Relaxed point defects in BeAs2Si3 (I-4m2)

Each is one defect in a periodic cell, named by the atoms that it adds and removes. Nearby atoms may have rearranged, and its site needn't be the most stable one. Unless it was free, the lattice is the bulk crystal's, which may come from another functional.

One interstitial H atom (As50Be25HSi75, charge -1), relaxed in r2SCAN:
151
Lattice="-9.516 -9.516 -8.0202 -9.516 9.516 -8.0202 9.516 -9.516 -8.0202" pbc="T T T"
Si -11.411 -7.605 -21.405
Si -7.623 -7.622 -21.403
Si -7.618 -5.714 -20.052
Si -7.611 -9.527 -20.048
Si -11.421 -5.704 -20.045
Si -5.707 -13.322 -18.692
Si -9.512 -9.507 -18.691
Si -5.706 -9.513 -18.691
Si -13.32 -5.707 -18.677
Si -9.516 -5.706 -18.685
Si -5.714 -5.709 -18.697
As -5.72 -3.809 -17.254
As -1.891 -3.808 -17.253
As -1.902 -15.226 -17.245
As -5.709 -11.417 -17.248
As -1.903 -11.416 -17.247
As -9.516 -7.609 -17.236
As -5.708 -7.608 -17.246
As -1.902 -7.608 -17.245
As -13.322 -3.802 -17.236
As -9.509 -3.803 -17.235
Be -3.806 -3.827 -16.081
Be -3.806 -11.418 -16.037
Be -11.419 -7.603 -16.024
Be -7.611 -7.61 -16.035
Be -3.805 -7.61 -16.033
Be 0.002 -7.608 -16.035
Be -15.229 -3.801 -16.031
Be -11.415 -3.801 -16.031
Be -7.609 -3.778 -16.013
Be -0.005 -3.772 -16.007
Be -15.229 -0.003 -16.032
Be -11.416 -0.003 -16.031
Be -7.608 -0.028 -16.012
Be -0.004 -0.035 -16.007
As -3.812 -1.903 -14.966
As -0.001 -17.133 -14.835
As -3.806 -13.32 -14.825
As 0.001 -13.322 -14.828
As -7.613 -9.515 -14.826
As -3.806 -9.517 -14.824
As 0.002 -9.515 -14.827
As -11.412 -5.703 -14.819
As -7.609 -5.705 -14.833
As -3.806 -5.707 -14.825
As -0.001 -5.704 -14.832
As -15.24 -1.901 -14.822
As -11.406 -1.902 -14.821
As -7.544 -1.903 -14.771
As -0.086 -1.904 -14.756
Si -5.708 -13.319 -13.384
Si -1.901 -13.318 -13.385
Si 1.904 -13.323 -13.387
Si -9.515 -9.514 -13.385
Si -5.709 -9.517 -13.383
Si -1.901 -9.518 -13.384
Si 1.903 -9.514 -13.385
Si -13.322 -5.704 -13.387
Si -9.505 -5.7 -13.384
Si -5.714 -5.712 -13.384
Si -1.897 -5.715 -13.385
Si 1.897 -5.7 -13.385
Si -13.323 -1.903 -13.398
Si -9.48 -1.902 -13.404
Si 1.862 -1.902 -13.408
Si -13.321 1.901 -13.389
Si -9.505 1.896 -13.384
Si -5.713 1.91 -13.384
Si -5.504 -1.901 -13.308
Si -2.153 -1.9 -13.276
H -3.775 -1.903 -12.354
Si -5.71 -11.418 -12.022
Si -1.9 -11.418 -12.022
Si 1.901 -11.419 -12.028
Si -9.507 -7.607 -12.03
Si -5.705 -7.614 -12.023
Si -1.905 -7.616 -12.024
Si 1.897 -7.606 -12.031
Si -13.319 -3.8 -12.028
Si -9.514 -3.795 -12.028
Si -5.691 -3.824 -12.013
Si -1.911 -3.831 -12.009
Si 1.905 -3.794 -12.03
Si -13.32 -0.004 -12.03
Si -9.513 -0.009 -12.027
Si -5.692 0.021 -12.014
Si -1.91 0.03 -12.007
Si -13.321 3.803 -12.028
Si -9.507 3.803 -12.031
Si -5.706 3.811 -12.023
Si -7.613 -11.417 -10.659
Si -3.805 -11.418 -10.664
Si 0.003 -11.416 -10.66
Si 3.807 -11.417 -10.674
Si -11.411 -7.609 -10.676
Si -7.609 -7.613 -10.663
Si -3.805 -7.61 -10.656
Si 0 -7.613 -10.663
Si 3.801 -7.607 -10.677
Si -11.417 -3.806 -10.669
Si -7.607 -3.805 -10.676
Si -3.801 -3.822 -10.651
Si 0.004 -3.807 -10.676
Si -11.418 0.004 -10.67
Si -7.607 0.005 -10.675
Si -3.802 0.021 -10.651
Si -11.411 3.807 -10.676
Si -7.61 3.813 -10.663
As -7.622 -9.515 -9.212
As -3.806 -9.517 -9.218
As 0.007 -9.514 -9.213
As 3.796 -9.507 -9.234
As 7.625 -9.509 -9.232
As -7.609 -5.705 -9.222
As -3.806 -5.721 -9.198
As 0 -5.706 -9.22
As 3.806 -5.708 -9.225
As -7.608 -1.901 -9.227
As -3.804 -1.901 -9.22
As -0.001 -1.901 -9.228
As -7.611 1.905 -9.221
As -3.806 1.921 -9.198
As -7.622 5.714 -9.212
Be 5.71 -9.495 -8.061
Be -9.513 -5.712 -8.016
Be -5.709 -5.719 -8.005
Be -1.902 -5.718 -8.006
Be 1.903 -5.712 -8.014
Be 5.71 -5.712 -8.013
Be -9.513 -1.902 -8.019
Be -5.704 -1.902 -8.017
Be -1.904 -1.903 -8.017
Be 1.903 -1.903 -8.019
Be -5.709 1.913 -8.006
As -5.718 -7.618 -6.798
As -1.895 -7.617 -6.8
As 1.907 -7.616 -6.812
As 5.711 -7.615 -6.805
As -5.709 -3.807 -6.807
As -1.902 -3.807 -6.806
As 1.904 -3.806 -6.806
As -5.709 0.002 -6.806
As -1.902 0.002 -6.806
As -5.715 3.813 -6.801
Si -3.806 -3.808 -5.366
Si 0.002 -3.807 -5.366
Si -3.805 0.004 -5.366
Si -3.805 -1.902 -4.01
Si 0.005 -1.902 -4.007
Si -3.805 1.909 -4.008
Si -1.9 -1.9 -2.653
